Relaxed surfaces of RbNbO3 (P4mm)

Miller indices refer to the conventional cell with roughly a = 4.0 Å, c = 4.4 Å. A slab's termination, or an adsorbate's site, needn't be the most stable one. Unless it was free, the lattice is the bulk crystal's, which may come from another functional.

A (110) slab (12 Nb, 36 O and 12 Rb atoms), relaxed in r2SCAN+rVV10:
60
Lattice="5.6491 0 0 0 8.4978 0 0 0 32.8473" pbc="T T F"
O 4.774 1.903 7.949
O 0.875 6.152 7.949
Rb 2.802 4.229 8.677
Rb 2.847 8.478 8.677
Nb 5.513 2.202 9.533
O 5.613 4.048 9.497
Nb 0.136 6.451 9.533
O 0.036 8.297 9.497
O 1.601 1.952 10.573
O 4.048 6.2 10.573
O 4.236 1.934 10.862
O 1.413 6.183 10.862
Nb 2.724 2.211 12.144
O 2.803 4.022 12.145
Nb 2.925 6.46 12.144
O 2.847 8.271 12.145
Rb 5.622 4.221 12.23
Rb 0.027 8.469 12.23
O 1.402 1.987 13.537
O 4.248 6.236 13.537
O 4.242 2.008 13.618
O 1.407 6.257 13.618
Nb 5.558 2.202 15.013
O 5.645 4.027 15.025
Rb 2.81 4.222 14.992
Nb 0.091 6.451 15.013
O 0.004 8.276 15.025
Rb 2.839 8.471 14.992
O 1.46 1.987 16.4
O 4.285 1.987 16.447
O 1.364 6.236 16.447
O 4.189 6.236 16.4
Nb 2.734 2.202 17.835
O 2.82 4.027 17.822
Nb 2.915 6.451 17.835
O 2.829 8.276 17.822
Rb 5.634 4.222 17.856
Rb 0.015 8.471 17.856
O 1.417 2.008 19.229
O 4.232 6.257 19.229
O 4.226 1.987 19.311
O 1.423 6.236 19.311
Rb 2.797 4.221 20.617
Rb 2.852 8.469 20.617
Nb 5.549 2.211 20.704
O 5.627 4.022 20.702
Nb 0.1 6.46 20.704
O 0.022 8.271 20.702
O 1.411 1.934 21.985
O 4.238 6.183 21.985
O 4.426 1.952 22.275
O 1.223 6.2 22.275
Nb 2.689 2.202 23.314
Nb 2.96 6.451 23.314
O 2.789 4.048 23.35
O 2.86 8.297 23.35
Rb 5.627 4.229 24.171
Rb 0.022 8.478 24.171
O 1.949 1.903 24.898
O 3.7 6.152 24.898

A (001) slab (8 Nb, 24 O and 8 Rb atoms), relaxed in r2SCAN+rVV10 with the first 22 atoms held:
40
Lattice="5.6491 0 0 0 5.6491 0 0 0 32.8955" pbc="T T F"
Rb 0 0 12.199
Rb 2.825 2.825 12.199
O 1.412 1.412 14.216
O 4.237 1.412 14.216
O 1.412 4.237 14.216
O 4.237 4.237 14.216
Nb 2.825 0 14.429
Nb 0 2.825 14.429
O 2.825 0 16.25
O 0 2.825 16.25
Rb 0 0 16.448
Rb 2.825 2.825 16.448
O 1.412 1.412 18.465
O 4.237 1.412 18.465
O 1.412 4.237 18.465
O 4.237 4.237 18.465
Nb 2.825 0 18.678
Nb 0 2.825 18.678
O 2.825 0 20.499
O 0 2.825 20.499
Rb 0 0 20.697
Rb 2.825 2.825 20.697
Rb 0 0 7.737
O 1.403 1.403 9.7
O 4.246 1.403 9.7
O 1.403 4.246 9.7
O 4.246 4.246 9.7
Nb 2.825 0 10.086
Nb 0 2.825 10.086
O 2.825 0 11.865
O 0 2.825 11.865
O 1.426 1.426 22.802
O 4.223 1.426 22.802
O 1.426 4.223 22.802
O 4.223 4.223 22.802
Nb 2.825 0 23.151
Nb 0 2.825 23.151
O 2.825 0 24.892
O 0 2.825 24.892
Rb 2.825 2.825 25.5

A (101) slab (12 Nb, 36 O and 12 Rb atoms), relaxed in r2SCAN+rVV10 with the first 24 atoms held:
60
Lattice="5.8317 0 0 0 7.989 0 0 0 33.3619" pbc="T T F"
O 4.653 1.997 13.709
O 4.653 5.992 13.709
O 1.803 1.997 13.771
O 1.803 5.992 13.771
O 0.435 0 15.226
O 0.435 3.995 15.226
Rb 3.429 0 15.299
Rb 3.429 3.995 15.299
Nb 0.59 1.997 15.372
Nb 0.59 5.992 15.372
O 1.917 1.997 16.619
O 1.917 5.992 16.619
O 4.898 1.997 16.681
O 4.898 5.992 16.681
O 3.53 0 18.136
O 3.53 3.995 18.136
Rb 0.693 0 18.21
Rb 0.693 3.995 18.21
Nb 3.686 1.997 18.282
Nb 3.686 5.992 18.282
O 5.012 1.997 19.529
O 5.012 5.992 19.529
O 2.162 1.997 19.591
O 2.162 5.992 19.591
O 1.177 5.992 7.973
O 0.147 0.17 9.245
O 0.147 3.824 9.245
Rb 3.122 4.049 9.23
Rb 3.122 7.934 9.23
Nb 0.359 5.992 9.551
Nb 0.221 1.997 9.844
O 4.52 5.992 10.67
O 1.735 1.997 10.838
O 1.684 5.992 10.791
O 4.544 1.997 10.865
O 3.189 3.995 12.261
O 3.189 7.988 12.261
Nb 3.26 1.997 12.549
Rb 0.325 4.038 12.459
Nb 3.304 5.992 12.475
Rb 0.325 7.945 12.459
O 0.781 4.032 21.022
O 0.781 7.951 21.022
Rb 3.73 0.048 21.133
Rb 3.73 3.946 21.133
Nb 0.956 5.992 21.233
Nb 0.84 1.997 21.331
O 5.206 1.997 22.428
O 2.19 1.997 22.529
O 5.278 5.992 22.518
O 2.203 5.992 22.554
O 3.607 4.061 23.913
Nb 3.974 5.992 23.877
O 3.607 7.922 23.913
Nb 3.715 1.997 24.235
Rb 0.904 4.083 24.997
Rb 0.904 7.901 24.997
O 5.169 1.997 25.269
O 4.784 5.992 25.442
O 2.453 1.997 25.483

A (111) slab (6 Nb, 18 O and 6 Rb atoms), relaxed in r2SCAN+rVV10 with the first 12 atoms held:
30
Lattice="5.6491 0 0 2.8246 5.1021 0 0 0 30.0133" pbc="T T F"
Rb 5.649 0.381 12.714
O 4.237 2.842 12.654
O 7.061 2.842 12.654
Nb 2.825 2.238 13.949
O 1.412 1.279 15.007
O 4.237 1.279 15.007
O 2.825 3.754 14.957
Rb 5.649 3.919 15.066
Nb 5.649 0.674 16.301
O 5.649 2.191 17.309
O 4.237 4.817 17.359
O 7.061 4.817 17.359
O 5.649 0.219 7.659
Rb 5.649 3.558 7.698
Nb 5.649 0.211 9.46
O 5.649 1.946 10.146
O 4.295 4.37 10.111
O 7.004 4.37 10.111
Rb 2.825 1.938 10.351
Nb 5.649 3.687 11.658
O 2.825 0.212 12.447
Rb 2.824 2.384 17.505
Nb 5.649 4.335 18.761
O 2.824 0.742 19.656
O 4.349 3.256 19.748
O 6.952 3.259 19.748
Nb 2.826 3.038 20.864
O 2.827 4.452 21.946
O 2.824 1.769 22.175
Rb 5.648 1.893 22.566

A (210) slab (16 Nb, 48 O and 16 Rb atoms), relaxed in r2SCAN+rVV10:
80
Lattice="8.932 0 0 0 8.4978 0 0 0 30.1912" pbc="T T F"
Rb 0.022 0.023 7.644
O 2.905 1.422 7.73
O 2.911 7.181 7.722
O 2.684 4.315 8.45
Rb 5.605 4.239 8.741
O 7.089 2.027 8.791
O 7.067 6.542 8.812
Nb 2.476 2.496 9.038
Nb 2.468 6.131 9.042
Rb 5.13 0.013 9.188
O 0.767 2.125 9.645
O 0.764 6.567 9.63
Nb 7.78 1.96 10.439
Nb 7.783 6.27 10.429
O 3.597 2.218 10.488
O 7.904 4.418 10.49
O 3.579 6.449 10.495
O 7.928 0.125 10.598
Rb 1.708 0.012 11.481
O 6.167 2.246 11.469
O 6.163 6.483 11.487
Rb 1.631 4.247 11.583
O 4.411 0.185 12.343
O 8.93 2.185 12.445
O 4.395 4.407 12.36
O -0.001 6.432 12.433
Nb 4.468 2.004 12.479
Nb 4.468 6.223 12.477
O 2.649 2.225 13.256
Rb 7.12 4.224 13.252
O 2.652 6.474 13.25
Rb 7.103 8.47 13.28
Nb 0.821 1.986 14.105
Nb 0.819 6.266 14.1
O 0.884 0.151 14.195
O 5.323 2.192 14.15
O 0.886 4.43 14.203
O 5.315 6.419 14.156
O 8.046 2.222 15.098
Rb 3.565 4.218 15.106
O 8.032 6.471 15.093
Rb 3.581 8.467 15.085
O 6.26 0.181 15.988
O 1.83 2.17 16.036
O 6.262 4.4 15.996
O 1.823 6.441 16.041
Nb 6.327 2.017 16.091
Nb 6.324 6.234 16.086
O 4.494 2.225 16.941
Rb 0.042 4.221 16.911
O 4.497 6.474 16.935
Rb 0.025 8.473 16.94
Nb 2.678 1.975 17.714
Nb 2.678 6.253 17.712
O 7.148 6.434 17.747
O 2.751 0.158 17.831
O 7.146 2.183 17.758
O 2.734 4.434 17.849
Rb 5.515 8.496 18.608
O 0.983 2.234 18.704
Rb 5.438 4.261 18.71
O 0.978 6.495 18.722
O 8.15 4.374 19.593
O 8.173 0.169 19.701
O 3.567 2.2 19.697
O 3.548 6.467 19.703
Nb 8.295 2.021 19.762
Nb 8.298 6.208 19.752
O 6.378 6.373 20.546
O 6.382 2.319 20.561
Rb 2.016 4.262 21.003
Nb 4.678 1.882 21.149
Nb 4.67 6.745 21.154
O 0.079 2.294 21.379
O 0.056 6.276 21.4
Rb 1.54 8.488 21.45
O 4.462 0.066 21.741
O 4.234 2.932 22.469
Rb 7.124 4.272 22.547
O 4.24 5.671 22.462

A (102) slab (6 Nb, 18 O and 6 Rb atoms), relaxed in r2SCAN+rVV10 with the first 12 atoms held:
30
Lattice="3.9945 0 0 0 9.0486 0 0 0 27.0743" pbc="T T F"
O 1.997 5.644 11.622
O 0 1.162 11.701
Nb 1.997 1.262 11.89
O 1.997 8.447 12.639
Rb 0 3.973 12.734
O 1.997 2.117 13.497
O 0 6.684 13.577
Nb 1.997 6.784 13.765
O 1.997 4.92 14.515
Rb 0 0.446 14.61
O 1.997 7.639 15.373
O 0 3.157 15.453
O 0 8.058 7.483
Nb 1.997 7.878 7.969
O 1.997 6.163 8.645
Rb 0 1.903 8.815
O 1.997 0.009 9.317
O 0 4.622 9.757
Nb 1.997 4.727 10.095
O 1.997 2.844 10.524
Rb 0 7.521 10.916
Nb 1.997 3.309 15.806
O 1.997 1.471 16.301
Rb 0 6.231 17.001
O 1.997 4.126 17.374
O 0 0.097 17.518
Nb 1.997 0.186 17.933
O 1.997 7.491 18.462
Rb 0 3.087 19.218
O 1.997 1.264 19.345

A (201) slab (16 Nb, 48 O and 16 Rb atoms), relaxed in r2SCAN+rVV10 with the first 28 atoms held:
80
Lattice="7.989 0 0 0 9.3898 0 0 0 30.3602" pbc="T T F"
O 1.997 6.629 13.288
O 5.992 6.629 13.288
Rb 0 2.113 13.373
Rb 3.995 2.113 13.373
O 1.997 3.938 14.231
O 5.992 3.938 14.231
O 0 8.633 14.231
O 3.995 8.633 14.231
Nb 1.997 8.826 14.321
Nb 5.992 8.826 14.321
O 1.997 1.084 15.096
O 5.992 1.084 15.096
Rb 0 5.958 15.18
Rb 3.995 5.958 15.18
O 0 3.089 16.038
O 3.995 3.089 16.038
O 1.997 7.784 16.038
O 5.992 7.784 16.038
Nb 1.997 3.282 16.129
Nb 5.992 3.282 16.129
O 1.997 4.93 16.904
O 5.992 4.93 16.904
Rb 0 0.414 16.988
Rb 3.995 0.414 16.988
O 1.997 2.239 17.846
O 5.992 2.239 17.846
O 0 6.934 17.846
O 3.995 6.934 17.846
Rb 0 0.504 7.842
O 3.995 6.621 8.298
O 0 6.68 8.273
Nb 2.014 6.85 8.863
Nb 5.975 6.85 8.863
O 1.964 1.88 8.957
O 6.025 1.88 8.957
Rb 3.995 3.745 9.436
O 1.991 8.476 9.5
O 5.998 8.476 9.5
Rb 0 3.842 9.588
O 2 5.821 10.31
O 5.989 5.821 10.31
O 0 1.045 10.664
O 3.995 1.1 10.704
Nb 2.01 1.335 10.709
Nb 5.979 1.335 10.709
O 1.992 3.047 11.489
O 5.997 3.047 11.489
Rb 0 7.771 11.616
Rb 3.995 7.78 11.609
O 0 4.884 12.299
O 3.995 4.881 12.296
O 1.995 0.12 12.401
O 5.994 0.12 12.401
Nb 2.001 4.908 12.637
Nb 5.988 4.908 12.637
Nb 1.995 7.143 18.001
Nb 5.994 7.143 18.001
Rb 0 4.038 18.745
Rb 3.995 4.037 18.746
O 2.012 8.766 18.762
O 5.977 8.766 18.762
O 0 1.239 19.681
O 3.995 1.301 19.694
O 2.031 6.092 19.667
O 5.958 6.092 19.667
Nb 1.978 1.334 19.97
Nb 6.011 1.334 19.97
O 1.988 3.055 20.783
O 6.001 3.055 20.783
Rb 3.995 7.859 21.222
O 3.995 4.788 21.329
O 0 4.912 21.276
Nb 1.983 5.044 21.285
Nb 6.006 5.044 21.285
O 2.067 0.381 21.471
O 5.923 0.381 21.471
Rb 0 8.02 22.015
Rb 3.995 2.151 22.715
O 2.024 6.066 22.709
O 5.965 6.066 22.709

A (103) slab (9 Nb, 27 O and 9 Rb atoms), relaxed in r2SCAN+rVV10 with the first 15 atoms held:
45
Lattice="3.9945 0 0 0 12.7145 0 0 0 27.2464" pbc="T T F"
O 0 0.199 11.955
Rb 0 6.592 12.056
Nb 1.997 0.271 12.156
O 1.997 4.644 12.537
O 1.997 11.031 12.622
O 0 9.149 13.289
Rb 0 2.828 13.391
Nb 1.997 9.22 13.491
O 1.997 0.879 13.872
O 1.997 7.267 13.957
O 0 5.384 14.624
Rb 0 11.777 14.726
Nb 1.997 5.455 14.826
O 1.997 9.829 15.207
O 1.997 3.502 15.292
O 0 11.55 7.191
Nb 1.997 11.255 7.701
Rb 0 4.994 8.018
O 1.997 9.527 8.11
O 1.997 3.455 8.866
O 0 7.86 9.061
Rb 0 1.53 9.185
O 1.997 12.05 9.265
Nb 1.997 7.797 9.483
O 1.997 6.028 9.828
O 0 4.072 10.658
Rb 0 10.431 10.723
Nb 1.997 3.903 10.755
O 1.997 8.546 11.1
O 1.997 1.987 11.206
O 0 1.691 16.127
Rb 0 7.967 16.249
Nb 1.997 1.907 16.362
O 1.997 6.003 16.514
O 1.997 12.594 16.77
O 0 10.677 17.256
Nb 1.997 10.822 17.515
O 1.997 8.786 17.946
O 1.997 2.512 18.039
Rb 0 4.912 18.257
Rb 0 0.555 19.063
O 1.997 11.152 19.266
O 1.997 6.726 19.769
Nb 1.997 8.468 19.756
O 0 8.765 20.189

A (212) slab (10 Nb, 30 O and 10 Rb atoms), relaxed in r2SCAN+rVV10 with the first 17 atoms held:
50
Lattice="5.8317 0 0 -2.7361 8.5026 0 0 0 29.5145" pbc="T T F"
Nb 3.326 0.132 12.189
O 0.435 6.708 12.735
Rb 3.429 6.733 12.805
O 1.803 0.58 13.419
O 4.653 0.559 13.361
Nb 0.59 4.881 13.556
O 0.435 2.955 14.103
Rb 3.429 2.98 14.172
O 1.917 5.308 14.728
O -0.933 5.329 14.786
Nb 0.59 1.128 14.924
O -2.302 7.704 15.47
Rb 0.693 7.729 15.539
O 1.917 1.555 16.095
O 4.898 1.576 16.154
Nb 3.686 5.878 16.291
O 3.53 3.951 16.837
O -1.625 7.256 7.996
Nb 0.164 2.819 8.314
Rb 3.051 0.805 8.425
O 0.042 1.044 8.552
O 1.668 3.373 9.138
O 4.519 3.502 9.109
Nb -2.4 7.552 9.574
O 3.16 5.727 10.044
Rb 0.362 5.794 9.971
O 1.755 8.144 10.566
O -1.045 8.128 10.661
Nb 3.263 3.875 10.854
O 3.208 1.985 11.241
Rb 0.341 1.96 11.518
O -1.149 4.303 11.891
O 1.805 4.315 11.966
Rb 0.697 4.016 16.938
O -0.799 6.308 17.426
O 2.217 6.315 17.42
Nb 3.684 2.148 17.733
O 3.575 0.251 18.08
Rb 0.666 0.177 18.334
O -0.765 2.58 18.834
O 2.14 2.46 18.87
Nb 0.884 7.008 19.112
O 0.791 5.028 19.643
O 2.215 7.446 20.207
O -0.49 7.477 20.173
Nb 0.925 3.266 20.263
Rb 3.826 5.222 20.436
O -0.431 2.814 21.395
O 2.2 3.23 21.526
Rb 3.603 0.837 21.812

A (211) slab (9 Nb, 27 O and 9 Rb atoms), relaxed in r2SCAN+rVV10 with the first 17 atoms held:
45
Lattice="5.8317 0 0 -0.3596 7.0595 0 0 0 31.5443" pbc="T T F"
O 4.179 6.932 12.89
O 0.075 2.202 13.714
Rb 3.069 2.141 13.755
Nb 2.967 5.611 13.796
O 1.443 4.532 14.537
O 4.293 4.583 14.502
Nb 0.231 3.212 15.443
Rb -0.027 6.801 15.402
O 2.811 6.862 15.36
O 1.557 2.183 16.149
O 4.539 2.132 16.184
Rb 3.069 4.402 17.049
O 0.075 4.462 17.007
Nb 3.326 0.812 17.09
O 1.443 6.792 17.831
O 4.293 6.843 17.796
O 3.171 2.063 18.654
O -0.1 6.316 7.542
Rb -0.031 1.935 8.469
Nb -0.174 5.445 9.074
O 4.113 4.33 9.235
O 1.363 4.38 9.404
Rb 2.677 6.886 10.346
O -0.308 6.805 10.359
Nb 2.871 3.371 10.566
O 1.444 2.167 11.02
O 4.288 2.219 11.012
O 2.863 4.588 11.95
Nb 0.156 0.979 12.222
Rb -0.023 4.502 12.191
O 1.186 6.983 12.742
Rb 0.351 2.081 18.721
Nb 0.223 5.535 18.9
O 4.55 4.455 19.381
O 1.589 4.523 19.539
O -0.02 6.77 20.322
Nb 3.386 3.272 20.562
Rb 3.029 6.755 20.582
O 4.723 2.076 21.037
O 1.822 2.241 21.243
O 3.449 4.403 21.918
Nb 0.606 0.98 21.958
O 1.251 6.817 22.781
Rb 0.341 4.305 23.067
O 5.556 1.583 23.405

A (301) slab (22 Nb, 66 O and 22 Rb atoms), relaxed in r2SCAN+rVV10 with the first 38 atoms held:
110
Lattice="7.989 0 0 0 13.3579 0 0 0 29.8764" pbc="T T F"
Rb 0 2.825 12.429
Rb 3.995 2.825 12.429
Nb 1.997 9.605 12.461
Nb 5.992 9.605 12.461
O 1.997 4.75 13.032
O 5.992 4.75 13.032
O 1.997 11.343 13.005
O 5.992 11.343 13.005
O 0 0.098 13.668
O 3.995 0.098 13.668
Nb 1.997 0.302 13.731
Nb 5.992 0.302 13.731
Rb 0 6.88 13.7
Rb 3.995 6.88 13.7
O 1.997 2.039 14.276
O 5.992 2.039 14.276
O 1.997 8.804 14.303
O 5.992 8.804 14.303
O 0 4.153 14.938
O 3.995 4.153 14.938
Nb 1.997 4.356 15.002
Nb 5.992 4.356 15.002
Rb 0 10.934 14.97
Rb 3.995 10.934 14.97
O 1.997 6.094 15.546
O 5.992 6.094 15.546
O 1.997 12.859 15.573
O 5.992 12.859 15.573
Rb 0 1.631 16.241
Rb 3.995 1.631 16.241
O 0 8.207 16.209
O 3.995 8.207 16.209
Nb 1.997 8.411 16.273
Nb 5.992 8.411 16.273
O 1.997 3.555 16.844
O 5.992 3.555 16.844
O 1.997 10.148 16.817
O 5.992 10.148 16.817
O 1.997 2.12 8.01
O 4.005 10.717 8.084
O 7.978 10.717 8.084
Rb 0.054 4.259 8.492
Rb 3.941 4.259 8.492
Nb 1.997 11.014 8.576
Nb 5.992 11.036 8.585
O 1.997 12.695 9.017
O 5.992 12.742 8.992
O 1.997 5.981 9.361
O 5.992 5.961 9.355
O 4.1 1.374 9.648
O 7.884 1.374 9.648
Rb 0.004 7.982 9.644
Rb 3.99 7.982 9.644
Nb 1.997 1.667 9.725
Nb 5.992 1.531 10.045
O 1.997 10.177 10.163
O 5.992 10.212 10.171
O 5.992 3.307 10.34
O 1.997 3.338 10.45
O 3.998 5.469 11.184
O 7.985 5.469 11.184
Nb 1.997 5.667 11.198
Nb 5.992 5.691 11.191
Rb 0.041 12.255 11.162
Rb 3.953 12.255 11.162
O 1.997 0.675 11.743
O 5.992 0.725 11.711
O 1.997 7.53 11.692
O 5.992 7.545 11.673
O 0.002 9.545 12.161
O 3.993 9.545 12.161
Rb 4.042 5.606 17.54
Rb 7.942 5.606 17.54
O 0 12.234 17.492
O 3.994 12.234 17.492
Nb 1.997 12.476 17.59
Nb 5.992 12.452 17.608
O 5.992 7.635 17.971
O 1.997 7.605 18.115
O 1.997 0.811 18.171
O 5.992 0.799 18.161
O 0.008 2.965 18.773
O 3.986 2.965 18.773
Rb 4.057 9.544 18.762
Rb 7.926 9.544 18.762
Nb 1.997 3.131 18.972
Nb 5.992 3.129 18.955
O 1.997 11.574 19.375
O 5.992 11.616 19.418
O 5.992 4.931 19.462
O 1.997 4.947 19.582
Nb 1.997 7.06 19.922
O 0.072 6.784 20.172
O 3.923 6.784 20.172
Nb 5.992 6.899 20.436
O 1.997 2.385 20.622
O 5.992 2.406 20.627
Rb 4.01 0.398 20.658
Rb 7.974 0.398 20.658
O 1.997 8.672 20.8
O 5.992 8.731 20.821
O 0.012 10.602 21.229
O 3.983 10.602 21.229
Nb 5.992 10.819 21.181
Nb 1.997 10.851 21.154
Rb 4.02 4.18 21.673
Rb 7.963 4.18 21.673
O 5.992 6.131 22.01
O 1.997 12.247 22.198
O 5.992 12.145 22.314

A (001) slab (4 Nb, 12 O and 4 Rb atoms), relaxed in r2SCAN+rVV10 with the first 10 atoms held:
20
Lattice="3.9945 0 0 0 3.9945 0 0 0 30.8784" pbc="T T F"
O 1.997 0 12.199
O 0 1.997 12.199
Nb 1.997 1.997 12.412
O 1.997 1.997 14.233
Rb 0 0 14.431
O 1.997 0 16.448
O 0 1.997 16.448
Nb 1.997 1.997 16.661
O 1.997 1.997 18.482
Rb 0 0 18.68
O 1.997 0 7.935
O 0 1.997 7.935
Nb 1.997 1.997 8.201
O 1.997 1.997 10.013
Rb 0 0 10.153
O 1.997 0 20.72
O 0 1.997 20.72
Nb 1.997 1.997 20.905
O 1.997 1.997 22.714
Rb 0 0 23.015

A (201) slab (8 Nb, 24 O and 8 Rb atoms), relaxed in r2SCAN+rVV10 with the first 13 atoms held:
40
Lattice="3.9945 0 0 0 9.3898 0 0 0 30.2761" pbc="T T F"
Nb 1.997 4.981 12.514
O 1.997 6.629 13.288
Rb 0 2.113 13.373
O 1.997 3.938 14.231
O 0 8.633 14.231
Nb 1.997 8.826 14.321
O 1.997 1.084 15.096
Rb 0 5.958 15.18
O 0 3.089 16.038
O 1.997 7.784 16.038
Nb 1.997 3.282 16.129
O 1.997 4.93 16.904
Rb 0 0.414 16.988
Rb 0 0.449 7.84
O 0 6.605 8.323
O 1.997 1.852 8.885
Nb 1.997 6.779 8.874
O 1.997 8.476 9.374
Rb 0 3.803 9.511
O 1.997 5.759 10.362
O 0 1.048 10.587
Nb 1.997 1.324 10.7
O 1.997 3.019 11.439
Rb 0 7.797 11.589
O 0 4.917 12.203
O 1.997 0.14 12.332
O 1.997 2.256 17.692
O 0 6.9 17.836
Nb 1.997 7.098 18.021
Rb 0 4.004 18.728
O 1.997 8.746 18.738
O 0 1.245 19.649
O 1.997 6.048 19.682
Nb 1.997 1.249 19.993
O 1.997 3.035 20.683
O 0 4.817 21.323
Nb 1.997 4.977 21.277
O 1.997 0.286 21.454
Rb 0 7.975 22.265
O 1.997 5.997 22.722

A (112) slab (14 Nb, 42 O and 14 Rb atoms), relaxed in r2SCAN+rVV10 with the first 26 atoms held:
70
Lattice="7.0686 0 0 0 11.2982 0 0 0 27.8695" pbc="T T F"
O 0.359 1.412 12.109
O 0.359 4.237 12.109
O 0.359 7.061 12.109
O 0.359 9.886 12.109
O 2.71 0 12.885
O 2.71 5.649 12.885
Rb 2.829 2.825 13.043
Rb 2.829 8.474 13.043
Nb 6.427 2.825 13.128
Nb 6.427 8.474 13.128
O 5.17 1.412 13.807
O 5.17 4.237 13.807
O 5.17 7.061 13.807
O 5.17 9.886 13.807
O 0.453 2.825 14.583
O 0.453 8.474 14.583
Rb 0.571 0 14.741
Rb 0.571 5.649 14.741
Nb 4.169 0 14.826
Nb 4.169 5.649 14.826
O 2.912 1.412 15.504
O 2.912 4.237 15.504
O 2.912 7.061 15.504
O 2.912 9.886 15.504
O 5.264 0 16.281
O 5.264 5.649 16.281
O 5.256 11.07 6.043
Rb 2.731 5.47 7.57
Nb 4.621 10.975 7.666
O 3.177 9.838 7.942
O 4.563 1.296 8.65
O 4.61 3.948 8.672
Rb 0.767 8.424 8.857
O 5.616 9.85 8.879
O 3.652 7.244 9.219
Rb 0.199 2.973 9.32
O 0.956 5.882 9.681
Nb 4.064 8.886 9.739
Nb 3.897 2.805 9.853
O 2.403 1.273 10.283
O 2.619 4.037 10.527
O 2.569 9.765 10.561
Rb 5.087 5.73 11.131
O 5.121 2.775 11.241
O 5.053 8.54 11.282
Rb 5.17 0.042 11.383
Nb 1.453 5.559 11.427
Nb 1.632 0.003 11.478
Nb 1.72 8.428 16.38
Nb 1.971 2.909 16.537
Rb 5.155 8.417 16.536
Rb 5.366 2.875 16.688
O 0.552 7.066 16.869
O 0.384 9.754 16.86
O 0.701 4.253 17.207
O 0.717 1.375 17.372
Nb 6.71 11.278 17.935
O 2.932 2.848 18.011
Nb 6.875 5.704 18.246
O 2.373 8.482 18.196
Rb 3.499 5.768 18.536
Rb 3.058 11.255 18.476
O 5.492 0.78 18.967
O 6.111 7.521 18.98
O 5.79 4.558 19.097
O 0.467 10.291 19.348
O 1.143 6.146 19.419
Nb 0.742 8.29 19.488
Rb 0.345 2.706 20.136
O 1.069 8.283 21.166

A (100) slab (10 Nb, 30 O and 10 Rb atoms), relaxed in r2SCAN+rVV10:
50
Lattice="4.2489 0 0 0 7.989 0 0 0 35.8726" pbc="T T F"
Rb 4.143 7.869 7.56
O 1.984 6.102 7.751
Nb 2.137 5.872 9.494
O 1.908 0.162 9.564
O 1.913 3.932 9.646
O 4 2.01 9.718
O 3.977 6.018 9.701
Nb 2.184 1.994 10.012
O 2.034 1.983 11.832
Rb 4.212 4.042 11.793
Rb 4.218 7.938 11.777
O 2.001 6.002 11.872
Nb 2.194 6.012 13.729
O 1.985 0.004 13.867
O 4.04 1.995 13.872
O 1.986 3.977 13.859
O 4.028 5.992 13.852
Nb 2.214 2.013 14.02
O 2.024 1.998 15.883
Rb 4.233 4.006 15.901
O 2.017 5.99 15.94
Rb 4.231 7.979 15.903
Nb 2.212 5.98 17.812
O 1.995 0.004 17.935
O 4.039 1.998 17.941
O 1.995 3.998 17.937
O 4.039 5.992 17.931
Nb 2.212 1.985 18.061
O 2.017 1.996 19.933
Rb 4.233 0.012 19.971
Rb 4.231 3.985 19.97
O 2.024 5.993 19.99
Nb 2.214 6.007 21.853
O 4.028 1.998 22.021
O 1.985 3.998 22.006
O 4.04 5.99 22.001
O 1.986 7.971 22.014
Nb 2.194 2.017 22.144
O 2.001 2.008 24
O 2.034 5.977 24.041
Rb 4.212 0.047 24.08
Rb 4.218 3.943 24.095
Nb 2.184 5.988 25.861
O 3.977 2.023 26.172
O 4 6.005 26.155
O 1.913 7.926 26.227
O 1.908 4.157 26.309
Nb 2.137 1.878 26.378
O 1.984 2.107 28.121
Rb 4.143 3.875 28.312

A (301) slab (11 Nb, 33 O and 11 Rb atoms), relaxed in r2SCAN+rVV10 with the first 20 atoms held:
55
Lattice="3.9945 0 0 0 13.3579 0 0 0 29.2411" pbc="T T F"
O 1.997 2.039 12.37
O 1.997 8.804 12.397
O 0 4.153 13.032
Nb 1.997 4.356 13.096
Rb 0 10.934 13.064
O 1.997 6.094 13.641
O 1.997 12.859 13.668
Rb 0 1.631 14.335
O 0 8.207 14.303
Nb 1.997 8.411 14.367
O 1.997 3.555 14.938
O 1.997 10.148 14.911
Rb 0 5.685 15.606
O 0 12.262 15.573
Nb 1.997 12.465 15.637
O 1.997 0.845 16.182
O 1.997 7.61 16.209
O 0 2.958 16.844
Nb 1.997 3.162 16.908
Rb 0 9.74 16.876
O 0 1.477 7.411
Nb 1.997 1.764 7.867
Rb 0 8.363 7.935
O 1.997 3.552 8.209
O 1.997 10.011 8.755
O 0 5.339 8.92
Rb 0 12.136 9.003
Nb 1.997 5.397 9.295
O 1.997 0.893 9.436
O 1.997 7.187 9.473
Rb 0 2.764 10.534
O 0 9.512 10.553
Nb 1.997 9.791 10.596
O 1.997 4.751 11.011
O 1.997 11.602 11.074
O 0 0.161 11.624
Rb 0 6.987 11.782
Nb 1.997 0.217 11.979
O 1.997 11.691 17.3
O 1.997 4.863 17.462
Rb 0 0.153 18.126
O 0 7.02 18.116
Nb 1.997 7.223 18.352
O 1.997 2.326 18.716
O 1.997 9.016 18.821
O 0 10.933 19.449
Nb 1.997 10.972 19.796
Rb 0 4.48 20.025
O 1.997 6.466 19.995
O 1.997 12.859 20.188
Nb 1.997 1.533 20.468
O 0 1.354 20.557
Rb 0 8.296 21.23
O 1.997 10.212 21.369
O 1.997 2.865 21.617
